Relaxed surfaces of Nb6C8Hf4Sn4Mg (P2/m)

Miller indices refer to the conventional cell with roughly a = 5.6 Å, b = 3.2 Å, c = 19.8 Å, beta = 90.3°. A slab's termination, or an adsorbate's site, needn't be the most stable one. Unless it was free, the lattice is the bulk crystal's, which may come from another functional.

A (001) slab (8 C, 4 Hf, 1 Mg, 6 Nb and 4 Sn atoms), relaxed in r2SCAN with the first 14 atoms held:
23
Lattice="3.2186 0 0 0 5.5664 0 0 0 32.5121" pbc="T T F"
Nb 1.609 0.933 12.226
Nb 0 3.705 12.216
C 1.609 2.785 13.407
C 0 5.563 13.402
Hf 0 1.856 14.779
Hf 1.609 4.637 14.776
C 1.609 0.927 16.153
C 0 3.711 16.152
Nb 0 0 17.423
Nb 1.609 2.783 17.423
C 0 1.856 18.693
C 1.609 4.64 18.693
Hf 1.609 0.93 20.069
Hf 0 3.71 20.066
Mg 0 0.171 7.397
Sn 0 1.878 9.84
Sn 1.609 4.655 9.851
C 0 0.001 21.462
C 1.609 2.784 21.461
Nb 0 1.857 22.613
Nb 1.609 4.64 22.612
Sn 1.609 0.929 25.124
Sn 0 3.713 25.124

A (001) slab (16 C, 8 Hf, 2 Mg, 12 Nb and 8 Sn atoms), relaxed in r2SCAN:
46
Lattice="3.2186 0 0 0 11.1329 0 0 0 34.8451" pbc="T T F"
Mg 0 0.157 7.521
Sn 1.609 4.659 9.723
Sn 0 7.379 9.702
Sn 0 1.938 9.855
Sn 1.609 10.19 9.89
Nb 1.609 0.942 12.243
Nb 0 3.716 12.235
Nb 1.609 6.486 12.211
Nb 0 9.264 12.224
C 1.609 2.787 13.408
C 0 5.57 13.396
C 1.609 8.345 13.398
C 0 11.127 13.402
Hf 0 1.855 14.79
Hf 1.609 4.64 14.783
Hf 0 7.421 14.778
Hf 1.609 10.203 14.782
C 1.609 0.926 16.153
C 0 3.713 16.153
C 1.609 6.496 16.15
C 0 9.275 16.151
Nb 0 0 17.424
Nb 1.609 2.783 17.423
Nb 0 5.566 17.421
Nb 1.609 8.35 17.423
C 0 1.854 18.692
C 1.609 4.641 18.693
C 0 7.424 18.694
C 1.609 10.203 18.695
Hf 1.609 0.927 20.062
Hf 0 3.712 20.055
Hf 1.609 6.496 20.064
Hf 0 9.278 20.067
C 1.609 2.779 21.437
C 0 5.572 21.443
C 1.609 8.355 21.447
C 0 11.129 21.449
Nb 0 1.85 22.611
Nb 1.609 4.625 22.602
Nb 0 7.435 22.621
Nb 1.609 10.214 22.634
Sn 0 3.629 24.99
Sn 1.609 6.509 24.955
Sn 1.609 0.907 25.123
Sn 0 9.321 25.143
Mg 0 5.409 27.324
